Relaxed structures from a DFT study of the aqueous cleavage of the Si-H bond of Si(OSiH3)3-H (a cluster model of silicon's native oxide) by H3PO4; 3 further explicit waters

They can include metastable forms and fragments. Learned potentials proposed many of the starting structures.

The reactants' complex (19 H, 10 O, 1 P and 4 Si atoms, singlet), relaxed in B3LYP-D4 in a continuum of water:
34
pbc="F F F"
Si -0.026 1.047 2.691
O 0.71 0.05 1.575
Si 2.106 -0.037 0.719
O 1.942 -1.287 -0.337
Si 2.182 -2.944 -0.339
O 2.377 1.319 -0.101
Si 2.049 2.72 -0.908
H 3.227 -0.307 1.626
O -0.541 0.978 -1.288
P -0.674 -0.035 -2.472
O 0.82 -0.495 -2.723
O -1.493 -1.273 -1.94
O -1.26 0.472 -3.731
O -1.246 -1.788 0.624
O -2.64 1.807 -0.102
O -3.583 -0.395 1.137
H 0.866 1.198 3.865
H -0.28 2.367 2.076
H -1.292 0.395 3.081
H 1.541 -3.456 -1.567
H 1.554 -3.525 0.869
H 3.635 -3.221 -0.346
H 1.856 2.444 -2.347
H 0.862 3.384 -0.33
H 3.232 3.596 -0.734
H -1.406 1.306 -0.836
H 1.298 -0.777 -1.906
H -1.353 -1.519 -0.973
H -0.522 -1.247 1.002
H -1.102 -2.694 0.937
H -3.048 1.031 0.369
H -3.311 2.113 -0.731
H -3.689 -0.26 2.091
H -2.788 -0.97 1.048

The products' complex (19 H, 10 O, 1 P and 4 Si atoms, singlet), relaxed in B3LYP-D4 in a continuum of water:
34
pbc="F F F"
Si -2.172 2.42 -0.246
O -1.231 1.3 -1.009
Si -0.025 0.24 -1.031
O 1.377 0.981 -0.776
Si 3.007 1.089 -1
O -0.005 -0.552 -2.435
Si -0.704 -1.819 -3.236
H 2.454 -2.244 -1.351
O -0.993 0.512 2.093
P -0.7 -0.879 1.659
O -1.889 -1.885 1.761
O 0.423 -1.606 2.456
O -0.266 -0.903 0.136
O 2.476 -0.156 2.903
O 1.145 2.17 2.486
O -3.763 -1.46 0.035
H -3.296 1.742 0.438
H -2.708 3.315 -1.298
H -1.37 3.21 0.713
H 3.7 0.359 0.086
H 3.371 2.523 -0.955
H 3.371 0.509 -2.313
H -0.74 -1.479 -4.675
H 0.104 -3.04 -3.018
H -2.08 -2.027 -2.722
H -4.071 -0.541 0.099
H -2.644 -1.72 1.094
H 1.271 -1.043 2.636
H 2.406 -2.238 -0.592
H 3.164 -0.306 2.235
H 1.335 2.647 1.665
H 2.126 0.757 2.723
H -3.394 -1.537 -0.861
H 0.319 1.661 2.3

An intermediate (19 H, 10 O, 1 P and 4 Si atoms, singlet), relaxed in B3LYP-D4 in a continuum of water:
34
pbc="F F F"
Si -3.443 0.838 -2.363
O -2.399 0.928 -1.113
Si -0.726 0.492 -0.813
O -1.154 -0.458 0.51
Si -2.686 -0.692 1.125
O -0.321 2.094 -0.464
Si -1.338 3.4 -0.292
H -0.55 -0.103 -2.152
O 2.269 0.508 1.622
P 2.328 0.627 0.046
O 3.605 0.053 -0.496
O 2.317 2.18 -0.246
O 1.061 0.007 -0.542
O 0.759 -1.574 2.083
O 2.272 -3.451 0.848
O 4.34 -2.239 0.115
H -2.965 1.625 -3.531
H -4.752 1.383 -1.926
H -3.638 -0.568 -2.81
H -2.485 -1.611 2.274
H -3.285 0.564 1.625
H -3.586 -1.349 0.151
H -2.332 3.183 0.782
H -2.015 3.751 -1.561
H -0.446 4.521 0.096
H 1.737 -0.289 1.937
H 4.717 -2.675 -0.669
H 1.367 2.462 -0.328
H 0.375 -1.765 2.953
H 0.021 -1.234 1.514
H 1.767 -3.782 0.088
H 1.673 -2.801 1.302
H 4.042 -1.257 -0.159
H 3.472 -2.767 0.399
